Relaxed crystal structures

Sc2B2Bi (P-6m2), relaxed in r2SCAN:
{"group": "P-6m2", "cell": {"a": 3.288, "c": 8.32}, "sites": [["Sc", "2g", 0, 0, 0.1981], ["B", "1c", "1/3", "2/3", 0], ["B", "1e", "2/3", "1/3", 0], ["Bi", "1d", "1/3", "2/3", 0.5]]}

Sc2ZrPb3B4 (P-6m2), relaxed in r2SCAN:
{"group": "P-6m2", "cell": {"a": 3.258, "c": 18.15}, "sites": [["Zr", "1a", 0, 0, 0], ["Sc", "2g", 0, 0, 0.188], ["B", "2h", "1/3", "2/3", 0.0976], ["B", "2i", "2/3", "1/3", 0.098], ["Pb", "2h", "1/3", "2/3", 0.3328], ["Pb", "1f", "2/3", "1/3", 0.5]]}

Sc3Ta2Pb2B8 (P-6m2), relaxed in r2SCAN:
{"group": "P-6m2", "cell": {"a": 3.142, "c": 22.089}, "sites": [["Sc", "1a", 0, 0, 0], ["Ta", "2g", 0, 0, 0.1542], ["Sc", "2g", 0, 0, 0.3044], ["B", "2h", "1/3", "2/3", 0.079], ["B", "2i", "2/3", "1/3", 0.0791], ["B", "2h", "1/3", "2/3", 0.2294], ["B", "2i", "2/3", "1/3", 0.2298], ["Pb", "2h", "1/3", "2/3", 0.4253]]}

Sc3Zr2B8Bi2 (P-6m2), relaxed in r2SCAN:
{"group": "P-6m2", "cell": {"a": 3.202, "c": 23.523}, "sites": [["Sc", "1a", 0, 0, 0], ["Zr", "2g", 0, 0, 0.1503], ["Sc", "2g", 0, 0, 0.2969], ["B", "2h", "1/3", "2/3", 0.0745], ["B", "2i", "2/3", "1/3", 0.0746], ["B", "2h", "1/3", "2/3", 0.2258], ["B", "2i", "2/3", "1/3", 0.2266], ["Bi", "2h", "1/3", "2/3", 0.4084]]}

Sc3Zr2PbB8Bi (P3m1), relaxed in r2SCAN:
{"group": "P3m1", "cell": {"a": 3.197, "c": 22.943}, "sites": [["Sc", "1a", 0, 0, 0], ["Zr", "1a", 0, 0, 0.1542], ["Zr", "1a", 0, 0, 0.8458], ["Sc", "1a", 0, 0, 0.3041], ["Sc", "1a", 0, 0, 0.6955], ["B", "1b", "1/3", "2/3", 0.0763], ["B", "1b", "1/3", "2/3", 0.9236], ["B", "1c", "2/3", "1/3", 0.0764], ["B", "1c", "2/3", "1/3", 0.9235], ["B", "1b", "1/3", "2/3", 0.2316], ["B", "1b", "1/3", "2/3", 0.7682], ["B", "1c", "2/3", "1/3", 0.2322], ["B", "1c", "2/3", "1/3", 0.768], ["Bi", "1b", "1/3", "2/3", 0.4188], ["Pb", "1b", "1/3", "2/3", 0.5767]]}

Sc3Ta2TlB8Bi (P3m1), relaxed in r2SCAN:
{"group": "P3m1", "cell": {"a": 3.139, "c": 22.343}, "sites": [["Sc", "1a", 0, 0, 0], ["Ta", "1a", 0, 0, 0.1528], ["Ta", "1a", 0, 0, 0.8474], ["Sc", "1a", 0, 0, 0.3011], ["Sc", "1a", 0, 0, 0.6985], ["B", "1b", "1/3", "2/3", 0.0783], ["B", "1b", "1/3", "2/3", 0.9219], ["B", "1c", "2/3", "1/3", 0.0783], ["B", "1c", "2/3", "1/3", 0.9217], ["B", "1b", "1/3", "2/3", 0.227], ["B", "1b", "1/3", "2/3", 0.7729], ["B", "1c", "2/3", "1/3", 0.2276], ["B", "1c", "2/3", "1/3", 0.7725], ["Bi", "1b", "1/3", "2/3", 0.4197], ["Tl", "1b", "1/3", "2/3", 0.5795]]}

Sc3Mo2Tl2B8 (P-6m2), relaxed in r2SCAN:
{"group": "P-6m2", "cell": {"a": 3.132, "c": 21.198}, "sites": [["Sc", "1a", 0, 0, 0], ["Mo", "2g", 0, 0, 0.1576], ["Sc", "2g", 0, 0, 0.3099], ["B", "2h", "1/3", "2/3", 0.0819], ["B", "2i", "2/3", "1/3", 0.0819], ["B", "2h", "1/3", "2/3", 0.2337], ["B", "2i", "2/3", "1/3", 0.2341], ["Tl", "2h", "1/3", "2/3", 0.4313]]}

Sc3Mo2Pb2B8 (P-6m2), relaxed in r2SCAN:
{"group": "P-6m2", "cell": {"a": 3.139, "c": 21.746}, "sites": [["Sc", "1a", 0, 0, 0], ["Mo", "2g", 0, 0, 0.1538], ["Sc", "2g", 0, 0, 0.3022], ["B", "2h", "1/3", "2/3", 0.0798], ["B", "2i", "2/3", "1/3", 0.0797], ["B", "2h", "1/3", "2/3", 0.2277], ["B", "2i", "2/3", "1/3", 0.228], ["Pb", "2h", "1/3", "2/3", 0.4247]]}

Sc3Ta2InB8Sb (P3m1), relaxed in r2SCAN:
{"group": "P3m1", "cell": {"a": 3.124, "c": 21.664}, "sites": [["Sc", "1a", 0, 0, 0], ["Ta", "1a", 0, 0, 0.1578], ["Ta", "1a", 0, 0, 0.8422], ["Sc", "1a", 0, 0, 0.3119], ["Sc", "1a", 0, 0, 0.6875], ["B", "1b", "1/3", "2/3", 0.0809], ["B", "1b", "1/3", "2/3", 0.9193], ["B", "1c", "2/3", "1/3", 0.0809], ["B", "1c", "2/3", "1/3", 0.9191], ["B", "1b", "1/3", "2/3", 0.2346], ["B", "1b", "1/3", "2/3", 0.7652], ["B", "1c", "2/3", "1/3", 0.2352], ["B", "1c", "2/3", "1/3", 0.7647], ["Sb", "1b", "1/3", "2/3", 0.4265], ["In", "1b", "1/3", "2/3", 0.5698]]}

Sc3Nb2InB8Sb (P3m1), relaxed in r2SCAN:
{"group": "P3m1", "cell": {"a": 3.133, "c": 21.642}, "sites": [["Sc", "1a", 0, 0, 0], ["Nb", "1a", 0, 0, 0.1585], ["Nb", "1a", 0, 0, 0.8416], ["Sc", "1a", 0, 0, 0.3133], ["Sc", "1a", 0, 0, 0.6867], ["B", "1b", "1/3", "2/3", 0.0809], ["B", "1b", "1/3", "2/3", 0.9193], ["B", "1c", "2/3", "1/3", 0.0809], ["B", "1c", "2/3", "1/3", 0.9191], ["B", "1b", "1/3", "2/3", 0.236], ["B", "1b", "1/3", "2/3", 0.7641], ["B", "1c", "2/3", "1/3", 0.2366], ["B", "1c", "2/3", "1/3", 0.7635], ["Sb", "1b", "1/3", "2/3", 0.4271], ["In", "1b", "1/3", "2/3", 0.5684]]}

Sc4MoSnB8Sb (P3m1), relaxed in r2SCAN:
{"group": "P3m1", "cell": {"a": 3.146, "c": 21.685}, "sites": [["Mo", "1a", 0, 0, 0], ["Sc", "1a", 0, 0, 0.1522], ["Sc", "1a", 0, 0, 0.8477], ["Sc", "1a", 0, 0, 0.3121], ["Sc", "1a", 0, 0, 0.6873], ["B", "1b", "1/3", "2/3", 0.0741], ["B", "1b", "1/3", "2/3", 0.9259], ["B", "1c", "2/3", "1/3", 0.0741], ["B", "1c", "2/3", "1/3", 0.9259], ["B", "1b", "1/3", "2/3", 0.2354], ["B", "1b", "1/3", "2/3", 0.7645], ["B", "1c", "2/3", "1/3", 0.2358], ["B", "1c", "2/3", "1/3", 0.7643], ["Sb", "1b", "1/3", "2/3", 0.4268], ["Sn", "1b", "1/3", "2/3", 0.571]]}

Sc3ZrNbSnB8Bi (P3m1), relaxed in r2SCAN:
{"group": "P3m1", "cell": {"a": 3.168, "c": 22.336}, "sites": [["Sc", "1a", 0, 0, 0], ["Nb", "1a", 0, 0, 0.1534], ["Zr", "1a", 0, 0, 0.8415], ["Sc", "1a", 0, 0, 0.3012], ["Sc", "1a", 0, 0, 0.686], ["B", "1b", "1/3", "2/3", 0.0782], ["B", "1b", "1/3", "2/3", 0.9216], ["B", "1c", "2/3", "1/3", 0.0783], ["B", "1c", "2/3", "1/3", 0.9216], ["B", "1b", "1/3", "2/3", 0.2279], ["B", "1b", "1/3", "2/3", 0.7614], ["B", "1c", "2/3", "1/3", 0.2284], ["B", "1c", "2/3", "1/3", 0.7611], ["Bi", "1b", "1/3", "2/3", 0.42], ["Sn", "1b", "1/3", "2/3", 0.5722]]}

Sc3HfTaSnB8Sb (P3m1), relaxed in r2SCAN:
{"group": "P3m1", "cell": {"a": 3.145, "c": 21.849}, "sites": [["Sc", "1a", 0, 0, 0], ["Ta", "1a", 0, 0, 0.1566], ["Hf", "1a", 0, 0, 0.8396], ["Sc", "1a", 0, 0, 0.3082], ["Sc", "1a", 0, 0, 0.6819], ["B", "1b", "1/3", "2/3", 0.0801], ["B", "1b", "1/3", "2/3", 0.9195], ["B", "1c", "2/3", "1/3", 0.0802], ["B", "1c", "2/3", "1/3", 0.9195], ["B", "1b", "1/3", "2/3", 0.2323], ["B", "1b", "1/3", "2/3", 0.7599], ["B", "1c", "2/3", "1/3", 0.2328], ["B", "1c", "2/3", "1/3", 0.7594], ["Sb", "1b", "1/3", "2/3", 0.4224], ["Sn", "1b", "1/3", "2/3", 0.5667]]}

Sc3Ta2Pb2B8 (R-3m), relaxed in r2SCAN:
{"group": "R-3m", "cell": {"a": 3.142, "c": 66.233}, "sites": [["Sc", "3a", 0, 0, 0], ["Ta", "6c", 0, 0, 0.0515], ["Sc", "6c", 0, 0, 0.1015], ["B", "6c", 0, 0, 0.3597], ["B", "6c", 0, 0, 0.3069], ["B", "6c", 0, 0, 0.4099], ["B", "6c", 0, 0, 0.2567], ["Pb", "6c", 0, 0, 0.4752]]}

Sc3Ta2Pb2B8 (Immm), relaxed in r2SCAN:
{"group": "Immm", "cell": {"a": 3.111, "b": 3.351, "c": 37.398}, "sites": [["Sc", "2a", 0, 0, 0], ["Ta", "4j", 0.5, 0, 0.0727], ["Sc", "4i", 0, 0, 0.145], ["B", "4i", 0, 0, 0.4757], ["B", "4j", 0.5, 0, 0.4521], ["B", "4j", 0.5, 0, 0.4035], ["B", "4i", 0, 0, 0.3814], ["Pb", "4i", 0, 0, 0.2901]]}

Sc3Ta2Pb2B8 (Pmmm), relaxed in r2SCAN:
{"group": "Pmmm", "cell": {"a": 3.11, "b": 3.346, "c": 18.73}, "sites": [["Sc", "1a", 0, 0, 0], ["Ta", "2s", 0.5, 0, 0.1453], ["Sc", "2q", 0, 0, 0.2905], ["B", "2t", 0.5, 0.5, 0.0487], ["B", "2r", 0, 0.5, 0.0958], ["B", "2r", 0, 0.5, 0.1928], ["B", "2t", 0.5, 0.5, 0.2368], ["Pb", "2t", 0.5, 0.5, 0.4165]]}
